Relaxed surfaces of KRbO4Sc18Zr8 (Pmm2)

Miller indices refer to the conventional cell with roughly a = 3.3 Å, b = 37.9 Å, c = 5.7 Å. A slab's termination, or an adsorbate's site, needn't be the most stable one. Unless it was free, the lattice is the bulk crystal's, which may come from another functional.

A (131) slab (4 K, 16 O, 4 Rb, 72 Sc and 32 Zr atoms, net moment 26.6 μB), relaxed in r2SCAN with the first 58 atoms held:
128
Lattice="6.5292 0 0 -1.6246 38.8686 0 0 0 29.1327" pbc="T T F"
Rb 0.014 1.234 12.213
K 3.273 1.235 12.209
Sc 0.006 9.83 12.198
Sc 3.271 9.824 12.197
Sc 0.01 28.631 12.539
Sc 3.275 28.629 12.539
Sc 0.016 36.889 12.457
Sc 3.274 36.889 12.453
Zr 1.643 25.923 12.901
Zr 4.909 25.923 12.901
Sc 1.639 17.723 12.997
Sc 4.904 17.723 12.997
Zr 0.008 15.004 13.356
Zr 3.274 15.004 13.357
Zr -0.005 6.908 13.471
Zr 3.272 6.908 13.478
O 1.631 37.693 13.594
O 4.921 37.657 13.6
Zr 0.013 33.812 13.7
Zr 3.265 33.816 13.694
Sc 1.64 4.038 13.803
Sc 4.898 4.039 13.799
Sc 1.641 31.097 14.057
Sc 4.906 31.103 14.059
Sc 1.639 22.998 14.177
Sc 4.904 22.998 14.177
O 3.256 2.825 14.489
O 0.017 2.855 14.51
Sc 0.005 20.155 14.507
Sc 3.269 20.155 14.507
Sc 0.005 12.093 14.637
Sc 3.269 12.091 14.636
K 1.638 0.617 14.97
Rb 4.909 0.616 14.973
Sc 1.636 9.207 14.957
Sc 4.901 9.212 14.958
Sc 1.639 36.271 15.213
Sc 4.91 36.271 15.217
Sc 1.64 28.011 15.299
Sc 4.904 28.013 15.299
Zr 0.008 25.305 15.661
Zr 3.274 25.305 15.662
Sc 0.004 17.106 15.758
Sc 3.269 17.106 15.758
Zr 1.639 14.386 16.117
Zr 4.903 14.386 16.117
Zr 1.638 6.291 16.239
Zr 4.89 6.291 16.231
O 3.286 37.039 16.361
O -0.004 37.076 16.354
Zr 1.63 33.198 16.454
Zr 4.907 33.195 16.461
Sc 0.005 3.42 16.563
Sc 3.263 3.421 16.56
Sc 0.006 30.48 16.818
Sc 3.271 30.485 16.819
Sc 0.004 22.381 16.938
Sc 3.269 22.381 16.938
Rb -0.09 33.857 7.546
Zr 0.002 8.266 8.19
Zr 3.273 8.266 8.193
K 4.894 2.105 8.293
Sc 1.635 5.307 8.475
Sc 4.902 5.527 8.542
O -0.059 4.283 8.959
O 3.33 4.285 8.952
Sc 0.006 13.443 9.154
Sc 3.273 13.442 9.153
Sc 1.638 10.533 9.531
Sc 4.903 10.572 9.518
Sc 4.907 37.349 9.882
Sc 1.644 37.358 9.872
Sc 0.006 18.251 10.271
Sc 3.273 18.251 10.271
Zr 1.633 7.545 10.684
Zr 4.906 7.621 10.733
O 3.269 38.222 10.742
Zr 1.64 15.593 10.769
Zr 4.905 15.593 10.773
O 0.018 38.187 10.752
Sc 0.014 4.583 11.039
Sc 3.26 4.574 11.035
Zr 1.637 34.458 11.146
Zr 4.909 34.46 11.159
Sc 3.274 31.789 11.31
Sc 0.01 31.79 11.366
Sc 0.009 23.655 11.461
Sc 3.273 23.655 11.461
O 1.647 3.493 11.805
O 4.892 3.478 11.784
Sc 1.64 12.694 11.834
Sc 4.904 12.695 11.837
Sc 1.639 20.768 11.775
Sc 4.904 20.768 11.775
O 1.635 2.361 17.123
O 4.9 2.406 17.167
Sc 1.636 11.404 17.315
Sc 4.901 11.428 17.322
Sc 1.637 19.525 17.319
Sc 4.901 19.52 17.326
Sc -0.001 8.536 17.672
Sc 3.27 8.54 17.674
K 0.018 0.244 17.914
Sc 0.006 27.45 18.094
Sc 3.271 27.452 18.094
Sc 0.029 36.077 18.159
Sc 3.258 36.068 18.17
Sc 1.637 16.513 18.491
Sc 4.901 16.51 18.485
Zr 1.639 24.687 18.46
Zr 4.903 24.671 18.463
Zr 0.12 13.757 18.686
Zr 3.155 13.757 18.686
O 4.909 36.81 18.895
O 1.643 36.902 18.886
Zr 0.009 32.612 18.986
Zr 3.264 32.614 18.987
Rb 3.276 0.76 19.113
Sc 1.638 29.969 19.54
Sc 4.903 29.973 19.546
Sc 1.637 21.759 19.633
Sc 4.902 21.761 19.651
Sc -0.001 18.923 19.999
Sc 3.274 18.924 19.999
Sc 4.903 26.738 20.754
Sc 1.639 26.756 20.805
Zr 0.057 24.111 21.03
Zr 3.219 24.11 21.031

A (121) slab (4 K, 16 O, 4 Rb, 72 Sc and 32 Zr atoms, net moment 24.5 μB), relaxed in r2SCAN with the first 52 atoms held:
128
Lattice="6.5292 0 0 -3.2594 38.3505 0 0 0 27.0133" pbc="T T F"
Sc -1.63 26.929 11.428
Sc 1.634 26.931 11.428
Sc 1.629 2.911 11.658
Sc 4.9 2.91 11.661
O 0.017 36.01 11.837
O 3.256 36.046 11.828
Sc -0.001 11.002 11.912
Sc 3.264 11.004 11.913
Zr 0.004 24.256 11.984
Zr 3.268 24.256 11.984
Zr -1.64 32.186 12.206
Zr 1.638 32.183 12.213
O -0.014 1.75 12.432
Sc 4.896 8.149 12.44
Sc 1.631 8.155 12.441
O 3.276 1.782 12.452
Sc -0.001 16.085 12.67
Sc 3.264 16.085 12.67
Sc 0.001 29.506 12.766
Sc 3.266 29.501 12.765
Rb -1.621 37.932 13.075
K 1.638 37.933 13.071
Zr 1.633 13.398 13.224
Zr 4.898 13.398 13.225
Sc -0.001 21.431 13.468
Sc 3.264 21.431 13.468
Sc 0.005 34.744 13.549
Sc 3.263 34.744 13.546
Zr 1.62 5.332 13.921
Zr 4.897 5.333 13.929
Sc 1.629 18.619 14.001
Sc 4.894 18.619 14.001
Sc -0.001 26.514 14.226
Sc 3.264 26.512 14.226
Sc -0.006 2.494 14.455
Sc 3.265 2.493 14.459
O -1.618 35.593 14.635
O 1.621 35.629 14.625
Sc 1.63 10.587 14.711
Sc 4.894 10.585 14.71
Zr -1.631 23.839 14.782
Zr 1.633 23.839 14.782
Zr 0.003 31.766 15.011
Zr 3.255 31.768 15.004
O 4.88 1.333 15.23
O 1.641 1.364 15.25
Sc -0.004 7.737 15.239
Sc 3.261 7.731 15.238
Sc 1.629 15.668 15.468
Sc 4.893 15.668 15.468
Sc -1.633 29.089 15.564
Sc 1.631 29.083 15.562
Sc 0.002 35.246 8.151
Sc 3.27 35.17 8.163
Zr 1.628 6.328 8.525
Zr 4.898 6.357 8.522
Sc 1.714 19.48 8.508
Sc 4.806 19.48 8.507
K 0.004 0.201 8.569
Sc 0.003 27.184 8.724
Sc 3.267 27.218 8.723
O -1.646 36.201 8.846
O 1.653 36.2 8.839
Sc 3.268 3.51 9.043
Sc -0.004 3.554 9.081
Sc 1.632 11.582 9.162
Sc 4.897 11.582 9.161
Zr -1.632 24.657 9.366
Zr 1.64 24.658 9.366
O 4.908 2.373 9.545
O 1.621 2.379 9.554
Zr 0 32.614 9.644
Sc -0.004 8.73 9.738
Sc 3.269 8.724 9.74
Zr 3.267 32.618 9.657
Sc 1.642 16.418 9.81
Sc 4.886 16.417 9.811
Rb 3.273 0.041 9.857
Sc -1.625 29.847 10.023
Sc 1.631 29.848 10.027
Zr 0 13.789 10.641
Zr 3.265 13.789 10.642
Sc -1.638 21.806 10.679
Sc 1.64 21.808 10.677
Sc -1.64 35.162 10.801
Sc 1.647 35.17 10.799
Zr 0.001 5.838 11.068
Zr 3.258 5.823 11.051
Sc 3.262 18.949 11.148
Sc -0.002 18.951 11.108
K 0.01 37.556 15.803
Rb 3.26 37.55 15.814
Zr -0.003 12.927 16.118
Zr 3.263 12.927 16.118
Sc -1.62 20.998 16.244
Sc 1.645 21.004 16.24
Zr -0.009 4.965 16.495
Zr 3.264 4.963 16.502
Sc -1.625 34.545 16.483
Sc 1.626 34.568 16.472
Sc -0.003 18.17 16.825
Sc 3.257 18.169 16.826
Sc -1.632 26.164 16.973
Sc 1.632 26.178 16.988
Sc 1.635 1.937 17.248
Sc 4.887 1.903 17.244
O 3.268 35.397 17.314
O -0.002 35.474 17.273
Sc -0.003 10.071 17.436
Sc 3.261 10.07 17.434
Zr -0.001 23.403 17.431
Zr 3.262 23.403 17.431
Zr -1.634 31.35 17.562
Zr 1.629 31.362 17.568
O 3.254 0.87 17.843
O 0.005 0.934 17.897
Sc 1.629 7.216 17.957
Sc 4.892 7.222 17.958
Sc -0.002 15.194 18.249
Sc 3.26 15.193 18.25
Sc 0.029 28.832 18.253
Sc 3.232 28.832 18.253
Zr 1.628 12.551 18.696
Zr 4.896 12.551 18.697
K -1.619 37.164 18.827
Sc 0.063 20.644 18.852
Sc 3.303 20.644 18.85
Rb 1.635 37.063 19.158
